Relaxed crystal structures

AgGa3(NO2)4(NO3)16 (P1), relaxed in r2SCAN+rVV10:
{"group": "P1", "cell": {"a": 10.869, "b": 10.771, "c": 10.671, "alpha": 67.22, "beta": 107.46, "gamma": 72.92}, "sites": [["Ag", "1a", -0.0003, 0.9985, -0.0011], ["Ga", "1a", 0.5011, 0.2464, 0.2526], ["Ga", "1a", -0.0034, 0.4875, 0.5094], ["Ga", "1a", 0.5085, 0.7505, 0.7569], ["N", "1a", 0.4825, 0.391, 0.5942], ["N", "1a", 0.1667, 0.8338, 0.3249], ["N", "1a", 0.6663, 0.2348, 0.1076], ["N", "1a", 0.849, 0.3536, 0.4966], ["N", "1a", 0.3316, 0.5486, 0.1055], ["N", "1a", 0.0018, 0.6665, 0.8314], ["N", "1a", 0.6632, 0.0925, 0.5547], ["N", "1a", 0.1541, 0.4776, 0.3494], ["N", "1a", 0.3683, 0.5825, 0.7489], ["N", "1a", 0.8393, 0.8045, 0.3469], ["N", "1a", 0.4954, 0.9095, 0.1026], ["N", "1a", 0.1467, 0.3572, 0.7921], ["N", "1a", 0.6649, 0.7469, 0.6041], ["N", "1a", 0.8275, 0.8635, 0.9972], ["N", "1a", 0.3409, 0.0515, 0.6051], ["N", "1a", 0.0026, 0.1612, 0.3311], ["N", "1a", 0.6432, 0.6056, 0.058], ["N", "1a", 0.1474, 0.9831, 0.8417], ["N", "1a", 0.3443, 0.0982, 0.2415], ["N", "1a", 0.8338, 0.3242, 0.844], ["O", "1a", 0.4816, 0.4966, 0.5153], ["O", "1a", 0.4859, 0.2837, 0.6727], ["O", "1a", 0.524, 0.7365, 0.9438], ["O", "1a", 0.1561, 0.4873, 0.4708], ["O", "1a", 0.4845, 0.5918, 0.7369], ["O", "1a", 0.7527, 0.2806, 0.7877], ["O", "1a", 0.5536, 0.254, 0.0146], ["O", "1a", 0.8392, 0.4346, 0.5578], ["O", "1a", 0.4435, 0.5296, 0.1995], ["O", "1a", 0.2158, 0.7536, 0.2777], ["O", "1a", 0.6766, 0.5794, 0.1869], ["O", "1a", 0.2688, 0.4483, 0.3441], ["O", "1a", 0.336, 0.4958, 0.7179], ["O", "1a", 0.799, 0.454, 0.8157], ["O", "1a", -0.0012, 0.7662, 0.7405], ["O", "1a", 0.0026, 0.5676, 0.921], ["O", "1a", 0.0497, 0.9639, 0.2257], ["O", "1a", 0.6703, 0.7555, 0.7277], ["O", "1a", 0.9488, 0.8025, 1.0014], ["O", "1a", 0.3317, 0.429, 0.0953], ["O", "1a", 0.0412, 0.4985, 0.2554], ["O", "1a", 0.3052, 0.6613, 0.7894], ["O", "1a", 0.9487, 0.7915, 0.4382], ["O", "1a", 0.7161, 0.0124, 0.5093], ["O", "1a", 0.2181, 0.8027, 0.4577], ["O", "1a", 0.7769, 0.7175, 0.5946], ["O", "1a", 0.7443, 0.8095, 0.9931], ["O", "1a", 0.2185, 0.6669, 0.0185], ["O", "1a", 0.4682, 1.0117, -0.0056], ["O", "1a", 0.5188, 0.8062, 0.2069], ["O", "1a", 0.5411, 0.2236, 0.4473], ["O", "1a", 0.2065, 0.9629, 0.975], ["O", "1a", 0.4633, 0.0949, 0.227], ["O", "1a", 0.8394, 0.6818, 0.345], ["O", "1a", 0.549, 0.7698, 0.5125], ["O", "1a", 0.797, 0.9867, -0.0024], ["O", "1a", 0.4539, 0.0295, 0.7017], ["O", "1a", 0.1535, 0.28, 0.7278], ["O", "1a", 0.7094, 0.0655, 0.685], ["O", "1a", 0.2153, 0.9675, 0.773], ["O", "1a", 0.2997, 0.017, 0.2131], ["O", "1a", 0.7259, 0.9228, 0.2531], ["O", "1a", 0.0102, 0.2478, 0.2375], ["O", "1a", -0.0026, 0.0742, 0.4269], ["O", "1a", 0.0578, 0.5023, 0.696], ["O", "1a", 0.6665, 0.2439, 0.2292], ["O", "1a", 0.9446, 0.3491, 0.4466], ["O", "1a", 0.3394, 0.9331, 0.594], ["O", "1a", 0.0121, 0.0203, 0.7844], ["O", "1a", 0.2922, 0.1835, 0.2822], ["O", "1a", 0.9697, 0.2253, 0.9425], ["O", "1a", 0.7072, 0.5249, 0.0186], ["O", "1a", 0.214, 0.3062, 0.9272], ["O", "1a", 0.78, 0.209, 0.1013], ["O", "1a", 0.7782, 0.2886, 0.4844], ["O", "1a", 0.2297, 0.1711, 0.5186]]}

PtGa3(NO2)4(NO3)16 (C2), relaxed in r2SCAN+rVV10:
{"group": "C2", "cell": {"a": 17.755, "b": 11.858, "c": 12.614, "beta": 133.96}, "sites": [["Pt", "2a", 0, 0, 0], ["Ga", "2a", 0, 0.5004, 0], ["Ga", "2b", 0, 0.2524, 0.5], ["Ga", "2b", 0, 0.7506, 0.5], ["N", "4c", 0.0028, 0.8994, 0.6607], ["N", "4c", 0.0058, 0.4028, 0.3515], ["N", "4c", 0.0101, 0.6476, 0.1643], ["N", "4c", 0.0112, 0.1545, 0.1675], ["N", "4c", 0.1569, 0.1025, 0.6602], ["N", "4c", 0.1582, 0.849, 0.1456], ["N", "4c", 0.161, 0.3519, 0.1559], ["N", "4c", 0.1615, 0.6048, 0.6622], ["N", "4c", 0.2455, 0.8515, 0.5008], ["N", "4c", 0.2477, 0.59, 0.0003], ["O", "4c", 0.0155, 0.7051, 0.7865], ["O", "4c", 0.0202, 0.2194, 0.2492], ["O", "4c", 0.0298, 0.9536, 0.2972], ["O", "4c", 0.0401, 0.458, 0.3128], ["O", "4c", 0.0651, 0.5864, 0.956], ["O", "4c", 0.0683, 0.8399, 0.4637], ["O", "4c", 0.0751, 0.3429, 0.4759], ["O", "4c", 0.0766, 0.115, 0.9484], ["O", "4c", 0.0862, 0.3954, 0.7113], ["O", "4c", 0.0902, 0.12, 0.1917], ["O", "4c", 0.0939, 0.1572, 0.6657], ["O", "4c", 0.0938, 0.8929, 0.7193], ["O", "4c", 0.0974, 0.6588, 0.6665], ["O", "4c", 0.0978, 0.4053, 0.1621], ["O", "4c", 0.0984, 0.6387, 0.2124], ["O", "4c", 0.1057, 0.8817, 0.0135], ["O", "4c", 0.1256, 0.8856, 0.2026], ["O", "4c", 0.1359, 0.1072, 0.545], ["O", "4c", 0.1399, 0.3568, 0.0409], ["O", "4c", 0.1405, 0.6086, 0.5472], ["O", "4c", 0.23, 0.0528, 0.7711], ["O", "4c", 0.2332, 0.788, 0.2103], ["O", "4c", 0.2343, 0.3029, 0.2676], ["O", "4c", 0.2348, 0.5565, 0.7743], ["O", "4c", 0.2437, 0.6841, 0.0002], ["O", "4c", 0.2442, 0.7581, 0.4874], ["O", "4c", 0.2479, 0.9449, 0.514], ["O", "4c", 0.2496, 0.996, 0.0012]]}

PdGa3(NO2)4(NO3)16 (C2), relaxed in r2SCAN+rVV10:
{"group": "C2", "cell": {"a": 17.758, "b": 11.825, "c": 12.625, "beta": 133.91}, "sites": [["Pd", "2a", 0, 0, 0], ["Ga", "2a", 0, 0.5005, 0], ["Ga", "2b", 0, 0.2523, 0.5], ["Ga", "2b", 0, 0.7505, 0.5], ["N", "4c", 0.0023, 0.8996, 0.6601], ["N", "4c", 0.006, 0.4028, 0.3516], ["N", "4c", 0.0091, 0.6477, 0.1632], ["N", "4c", 0.0109, 0.1534, 0.166], ["N", "4c", 0.1573, 0.1026, 0.6607], ["N", "4c", 0.1571, 0.8502, 0.1449], ["N", "4c", 0.1611, 0.3516, 0.1567], ["N", "4c", 0.1616, 0.6045, 0.6627], ["N", "4c", 0.2453, 0.8517, 0.5004], ["N", "4c", 0.248, 0.5887, 0.0004], ["O", "4c", 0.0163, 0.7049, 0.7873], ["O", "4c", 0.0195, 0.2182, 0.2477], ["O", "4c", 0.0303, 0.9537, 0.2979], ["O", "4c", 0.0403, 0.4578, 0.3126], ["O", "4c", 0.0657, 0.5856, 0.9561], ["O", "4c", 0.0684, 0.8396, 0.4637], ["O", "4c", 0.0751, 0.3424, 0.4755], ["O", "4c", 0.0764, 0.113, 0.9486], ["O", "4c", 0.0859, 0.3958, 0.7106], ["O", "4c", 0.0897, 0.1205, 0.1896], ["O", "4c", 0.0932, 0.8937, 0.7182], ["O", "4c", 0.094, 0.1574, 0.6658], ["O", "4c", 0.0971, 0.6397, 0.2102], ["O", "4c", 0.0973, 0.6588, 0.6664], ["O", "4c", 0.0977, 0.4054, 0.1621], ["O", "4c", 0.1045, 0.8814, 0.0128], ["O", "4c", 0.1246, 0.8875, 0.2016], ["O", "4c", 0.1363, 0.1068, 0.5456], ["O", "4c", 0.1404, 0.3553, 0.0421], ["O", "4c", 0.1408, 0.6075, 0.548], ["O", "4c", 0.2304, 0.0531, 0.7717], ["O", "4c", 0.2326, 0.7895, 0.2105], ["O", "4c", 0.2345, 0.3031, 0.2689], ["O", "4c", 0.2349, 0.5566, 0.7751], ["O", "4c", 0.2432, 0.7582, 0.4859], ["O", "4c", 0.2442, 0.6831, 0.0003], ["O", "4c", 0.2482, 0.9454, 0.5143], ["O", "4c", 0.2493, 0.9944, 0.0009]]}
